Relaxed crystal structures

NiAlTaO6 (P6322), relaxed in r2SCAN+U:
{"group": "P6_322", "cell": {"a": 4.655, "c": 9.154}, "sites": [["Ni", "2c", "1/3", "2/3", 0.25], ["Al", "2d", "1/3", "2/3", 0.75], ["Ta", "2a", 0, 0, 0], ["O", "12i", 0.0015, 0.3402, 0.1358]]}

NiAlTaO6 (P-31c), relaxed in r2SCAN+U:
{"group": "P-31c", "cell": {"a": 4.754, "c": 8.724}, "sites": [["Ni", "2c", "1/3", "2/3", 0.25], ["Al", "2d", "2/3", "1/3", 0.25], ["Ta", "2b", 0, 0, 0], ["O", "12i", 0.3409, -0.0027, 0.1323]]}

NiAlTaO6 (P42nm), relaxed in r2SCAN+U:
{"group": "P4_2nm", "cell": {"a": 4.484, "c": 8.735}, "sites": [["Ta", "2a", 0, 0, 0], ["Ni", "2a", 0, 0, 0.335], ["Al", "2a", 0, 0, 0.6661], ["O", "4c", 0.3139, 0.3139, 0.0007], ["O", "4c", 0.2965, 0.2965, 0.3314], ["O", "4c", 0.3017, 0.3017, 0.6731]]}

AlGeTaO6 (P42nm), relaxed in r2SCAN+U:
{"group": "P4_2nm", "cell": {"a": 4.519, "c": 8.78}, "sites": [["Ta", "2a", 0, 0, 0], ["Ge", "2a", 0, 0, 0.336], ["Al", "2a", 0, 0, 0.6669], ["O", "4c", 0.3116, 0.3116, 0.0007], ["O", "4c", 0.2989, 0.2989, 0.3315], ["O", "4c", 0.3016, 0.3016, 0.6744]]}

AlGeTaO6 (P-31c), relaxed in r2SCAN+U:
{"group": "P-31c", "cell": {"a": 4.802, "c": 8.751}, "sites": [["Ge", "2c", "1/3", "2/3", 0.25], ["Al", "2d", "2/3", "1/3", 0.25], ["Ta", "2b", 0, 0, 0], ["O", "12i", 0.3393, -0.0012, 0.1322]]}

NiAlTaO6 (Pbcn), relaxed in r2SCAN+U:
{"group": "Pbcn", "cell": {"a": 4.495, "b": 16.814, "c": 4.784}, "sites": [["Ni", "4c", 0, 0.0401, 0.25], ["Al", "4c", 0, 0.8744, 0.25], ["Ta", "4c", 0, 0.6958, 0.25], ["O", "8d", 0.2069, 0.0402, 0.9174], ["O", "8d", 0.2375, 0.1218, 0.4237], ["O", "8d", 0.2264, 0.207, 0.9194]]}

NiAlTaO6 (P2/c), relaxed in r2SCAN+U:
{"group": "P2/c", "cell": {"a": 4.478, "b": 33.64, "c": 4.779, "beta": 90.19}, "sites": [["Ni", "2e", 0, 0.0207, 0.25], ["Ni", "2e", 0, 0.9381, 0.25], ["Ni", "2e", 0, 0.1036, 0.25], ["Ni", "2e", 0, 0.8558, 0.25], ["Al", "2e", 0, 0.1863, 0.25], ["Ta", "2f", 0.5, 0.7783, 0.25], ["Ta", "2e", 0, 0.2761, 0.25], ["Al", "2f", 0.5, 0.6891, 0.25], ["Al", "2f", 0.5, 0.3543, 0.25], ["Ta", "2e", 0, 0.611, 0.25], ["Ta", "2f", 0.5, 0.4437, 0.25], ["Al", "2e", 0, 0.5217, 0.25], ["O", "4g", 0.2109, 0.0208, 0.9166], ["O", "4g", 0.211, 0.0618, 0.4169], ["O", "4g", 0.2102, 0.1036, 0.9147], ["O", "4g", 0.2091, 0.1443, 0.42], ["O", "4g", 0.2369, 0.1846, 0.9234], ["O", "4g", 0.2263, 0.2276, 0.4188], ["O", "4g", 0.2735, 0.27, 0.9195], ["O", "4g", 0.2671, 0.3133, 0.4226], ["O", "4g", 0.2674, 0.3518, 0.9227], ["O", "4g", 0.2739, 0.3953, 0.4194], ["O", "4g", 0.2259, 0.4374, 0.9192], ["O", "4g", 0.2329, 0.4807, 0.4232]]}

NiAlTaO6 (P2/c), relaxed in r2SCAN+U:
{"group": "P2/c", "cell": {"a": 4.606, "b": 8.143, "c": 4.867, "beta": 89.26}, "sites": [["Ni", "2e", 0, 0.0842, 0.25], ["Ta", "2e", 0, 0.7086, 0.25], ["Al", "2f", 0.5, 0.3959, 0.25], ["O", "4g", 0.2015, 0.0831, 0.9169], ["O", "4g", 0.233, 0.25, 0.4131], ["O", "4g", 0.2824, 0.424, 0.9275]]}

NiAlTaO6 (Pnn2), relaxed in r2SCAN+U:
{"group": "Pnn2", "cell": {"a": 4.631, "b": 4.92, "c": 8.072}, "sites": [["Ni", "2a", 0, 0, 0], ["Ta", "2b", 0, 0.5, 0.1917], ["Al", "2b", 0, 0.5, 0.8131], ["O", "4c", 0.1971, 0.6751, -0.0046], ["O", "4c", 0.2289, 0.1592, 0.1665], ["O", "4c", 0.2853, 0.6695, 0.3343]]}

NiAlTaO6 (P-31m), relaxed in r2SCAN+U:
{"group": "P-31m", "cell": {"a": 4.76, "c": 8.739}, "sites": [["Ni", "2c", "1/3", "2/3", 0], ["Al", "2d", "1/3", "2/3", 0.5], ["Ta", "2e", 0, 0, 0.2601], ["O", "6k", 0.3474, 0, 0.1156], ["O", "6k", 0.6625, 0, 0.3811]]}

AlGeTaO6 (P2/c), relaxed in r2SCAN+U:
{"group": "P2/c", "cell": {"a": 4.48, "b": 34.05, "c": 4.834, "beta": 90.22}, "sites": [["Ge", "2e", 0, 0.0214, 0.25], ["Ge", "2e", 0, 0.9365, 0.25], ["Ge", "2e", 0, 0.1067, 0.25], ["Ge", "2e", 0, 0.8521, 0.25], ["Al", "2e", 0, 0.1912, 0.25], ["Ta", "2f", 0.5, 0.7735, 0.25], ["Ta", "2e", 0, 0.2795, 0.25], ["Al", "2f", 0.5, 0.6858, 0.25], ["Al", "2f", 0.5, 0.3565, 0.25], ["Ta", "2e", 0, 0.6091, 0.25], ["Ta", "2f", 0.5, 0.4445, 0.25], ["Al", "2e", 0, 0.5211, 0.25], ["O", "4g", 0.2144, 0.0212, 0.918], ["O", "4g", 0.2139, 0.0639, 0.4181], ["O", "4g", 0.2162, 0.1059, 0.9187], ["O", "4g", 0.2048, 0.1495, 0.4244], ["O", "4g", 0.2395, 0.1895, 0.9214], ["O", "4g", 0.2245, 0.2319, 0.4199], ["O", "4g", 0.2736, 0.2738, 0.9203], ["O", "4g", 0.2673, 0.3162, 0.4226], ["O", "4g", 0.2675, 0.3544, 0.9227], ["O", "4g", 0.274, 0.3969, 0.4199], ["O", "4g", 0.2258, 0.4384, 0.9198], ["O", "4g", 0.2327, 0.4809, 0.4231]]}

NiAlTaO6 (P21), relaxed in r2SCAN+U:
{"group": "P2_1", "cell": {"a": 4.788, "b": 4.59, "c": 16.162, "beta": 92.38}, "sites": [["Ni", "2a", 0.0047, 0, 0.0739], ["Ni", "2a", 0.4912, 0.006, 0.9274], ["Al", "2a", 0.2057, 0.3908, 0.2224], ["Al", "2a", 0.2313, 0.8844, 0.3724], ["Ta", "2a", 0.2581, 0.8849, 0.557], ["Ta", "2a", 0.2856, 0.3855, 0.7395], ["O", "2a", 0.0503, 0.6497, 0.2895], ["O", "2a", 0.0714, 0.6282, 0.806], ["O", "2a", 0.0712, 0.6634, 0.4576], ["O", "2a", 0.086, 0.915, 0.9512], ["O", "2a", 0.0945, 0.619, 0.6339], ["O", "2a", 0.0998, 0.5796, 0.1066], ["O", "2a", 0.3902, 0.1162, 0.2876], ["O", "2a", 0.4098, 0.4188, 0.9516], ["O", "2a", 0.4107, 0.0995, 0.0988], ["O", "2a", 0.4163, 0.107, 0.4571], ["O", "2a", 0.4437, 0.1513, 0.6327], ["O", "2a", 0.4734, 0.0942, 0.8013]]}
